Relaxed structures: Im-3m Li(110) on Fm-3m VH2(110)

9 cells of Li(110) on 6 of VH2(110), with [1-11] along [1-1-4]; the film is strained by −1.7% and −1.7% in the plane and +1.0% along its normal. The learned potential PET-MAD placed the film on the substrate, for up to three pairs of terminations. DFT then relaxed up to 6 Å on each side of the interface, with the rest of the substrate held and the rest of the film rigid, and the same atoms of each slab alone.

The interface (H84Li45V42), relaxed in r2SCAN+rVV10:
171
Lattice="2.9569 8.3635 0 -8.8708 0 0 0 0 33.6" pbc="T T F"
H -7.384 1.002 6.565
H -4.427 1.002 6.565
H -1.47 1.002 6.565
H -7.381 3.163 6.562
H -4.424 3.163 6.562
H -1.467 3.163 6.562
H -4.427 5.184 6.565
H -1.47 5.184 6.565
H 1.487 5.184 6.565
H -4.424 7.345 6.562
H -1.467 7.345 6.562
H 1.49 7.345 6.562
V -5.903 4.173 6.987
V -2.946 4.173 6.987
V 0.011 4.173 6.987
V -5.903 8.354 6.987
V -2.946 8.354 6.987
V 0.011 8.354 6.987
V -7.394 2.089 8.054
V -4.437 2.089 8.054
V -1.48 2.089 8.054
V -4.437 6.271 8.054
V -1.481 6.271 8.054
V 1.476 6.271 8.054
H -5.915 1.143 8.202
H -2.958 1.143 8.202
H -0.001 1.143 8.202
H -5.915 3.031 8.207
H -2.958 3.031 8.207
H -0.001 3.031 8.207
H -5.915 5.325 8.202
H -2.958 5.325 8.202
H -0.001 5.325 8.202
H -5.915 7.213 8.207
H -2.958 7.213 8.207
H -0.001 7.213 8.207
V -5.915 0 9.596
V -2.958 0 9.596
V -0.001 0 9.596
H -7.393 1.062 9.584
H -4.436 1.062 9.584
H -1.479 1.062 9.584
H -7.393 3.116 9.584
H -4.436 3.116 9.584
H -1.479 3.116 9.584
V -5.915 4.182 9.596
V -2.958 4.182 9.596
V -0.001 4.182 9.596
H -4.436 5.243 9.584
H -1.479 5.243 9.584
H 1.478 5.243 9.584
H -4.436 7.298 9.584
H -1.479 7.298 9.584
H 1.478 7.298 9.584
H -5.914 1.045 11.049
H -2.957 1.045 11.049
H 0 1.045 11.049
V -7.392 2.091 11.049
V -4.435 2.091 11.049
V -1.478 2.091 11.049
H -5.914 3.136 11.049
H -2.957 3.136 11.049
H 0 3.136 11.049
H -5.914 5.227 11.049
H -2.957 5.227 11.049
H 0 5.227 11.049
V -4.435 6.273 11.049
V -1.478 6.273 11.049
V 1.479 6.273 11.049
H -5.914 7.318 11.049
H -2.957 7.318 11.049
H 0 7.318 11.049
V -5.921 0.005 12.526
V -2.962 0 12.518
V -0.002 0.003 12.529
H -4.441 1.066 12.538
H -1.479 1.054 12.529
H -4.434 3.129 12.531
H -1.48 3.12 12.537
V -5.912 4.175 12.53
V -2.955 4.181 12.523
V 0.005 4.173 12.524
H -4.433 5.241 12.539
H -1.474 5.224 12.519
H 1.482 5.238 12.537
H -4.442 7.298 12.543
H -1.488 7.315 12.521
H 1.475 7.303 12.534
H -7.401 1.078 12.566
H -7.387 3.101 12.568
H -5.913 1.096 13.978
H -2.963 1.081 13.971
H -0.007 1.079 13.99
V -4.428 2.113 14.024
V -1.49 2.08 14.021
H -5.914 3.099 13.996
H -2.951 3.124 14
H 0 3.091 13.986
H -2.957 5.243 13.993
H -5.91 5.257 13.989
H -0.002 5.254 13.966
V -1.483 6.262 13.986
V 1.468 6.269 14.038
H -5.919 7.277 13.98
H -2.959 7.273 13.959
H -0.006 7.271 13.953
V -7.398 2.085 14.113
V -4.433 6.265 14.052
V 0.071 4.18 15.33
V 0.062 8.341 15.315
V -3.013 8.359 15.313
V 2.917 8.356 15.343
V -5.813 4.177 15.35
V -2.968 4.194 15.389
H -4.43 0.963 15.472
H -1.452 3.195 15.512
H -1.443 5.191 15.518
H 1.554 5.181 15.55
H -1.485 7.368 15.468
H -1.488 1.04 15.614
H -4.48 7.345 15.558
H 1.482 7.303 15.634
H -7.434 1.012 15.694
H -4.387 3.118 15.676
H -7.325 3.167 15.7
H -4.402 5.237 15.685
Li -1.359 2.229 16.94
Li -1.452 6.329 16.872
Li -4.431 1.824 16.959
Li 1.548 6.14 17.029
Li -4.471 6.45 17.078
Li -7.542 0.895 17.578
Li -7.233 3.455 17.576
Li -1.987 0.034 18.04
Li -4.199 4.072 17.997
Li -1.121 4.373 18.489
Li -2.238 8.127 18.669
Li -5.521 2.2 19.837
Li -6.58 5.049 19.778
Li -5.702 7.851 19.796
Li -2.596 2.069 19.856
Li 0.442 2.481 19.945
Li -3.382 5.774 19.972
Li -0.167 6.672 19.97
Li -7.302 0.199 22.279
Li -4.016 1.128 22.279
Li -0.731 2.057 22.279
Li -6.316 2.986 22.279
Li -3.031 3.916 22.279
Li 0.255 4.845 22.279
Li -5.331 5.774 22.279
Li -2.045 6.704 22.279
Li 1.24 7.633 22.279
Li -5.655 0.654 24.711
Li -2.369 1.583 24.711
Li -7.955 2.512 24.711
Li -4.669 3.442 24.711
Li -1.383 4.371 24.711
Li -6.969 5.3 24.711
Li -3.683 6.229 24.711
Li -0.398 7.159 24.711
Li -5.983 8.088 24.711
Li -7.3 0.2 27.089
Li -4.015 1.129 27.089
Li -0.729 2.059 27.089
Li -6.314 2.988 27.089
Li -3.029 3.917 27.089
Li 0.257 4.847 27.089
Li -5.329 5.776 27.089
Li -2.043 6.705 27.089
Li 1.242 7.634 27.089

The strained slab of Im-3m Li(110) alone (Li45), relaxed in r2SCAN+rVV10:
45
Lattice="2.9569 8.3635 0 -8.8708 0 0 0 0 23.04" pbc="T T F"
Li -7.323 0.037 6.713
Li -4.038 0.967 6.713
Li -0.752 1.896 6.713
Li -6.337 2.825 6.713
Li -3.052 3.755 6.713
Li 0.233 4.684 6.713
Li -5.352 5.613 6.713
Li -2.066 6.542 6.713
Li 1.219 7.472 6.713
Li -5.678 0.494 9.089
Li -2.393 1.423 9.089
Li -7.978 2.352 9.089
Li -4.693 3.282 9.089
Li -1.407 4.211 9.089
Li -6.993 5.14 9.089
Li -3.707 6.069 9.089
Li -0.422 6.999 9.089
Li -6.007 7.928 9.089
Li -7.324 0.034 11.517
Li -4.039 0.964 11.517
Li -0.753 1.893 11.517
Li -6.339 2.822 11.517
Li -3.053 3.751 11.517
Li 0.232 4.681 11.517
Li -5.353 5.61 11.517
Li -2.068 6.539 11.517
Li 1.218 7.468 11.517
Li -5.677 0.489 13.949
Li -2.392 1.419 13.949
Li -7.977 2.348 13.949
Li -4.691 3.277 13.949
Li -1.406 4.207 13.949
Li -6.991 5.136 13.949
Li -3.706 6.065 13.949
Li -0.42 6.994 13.949
Li -6.006 7.924 13.949
Li -7.322 0.036 16.327
Li -4.037 0.965 16.327
Li -0.751 1.895 16.327
Li -6.337 2.824 16.327
Li -3.051 3.753 16.327
Li 0.234 4.682 16.327
Li -5.351 5.612 16.327
Li -2.066 6.541 16.327
Li 1.22 7.47 16.327
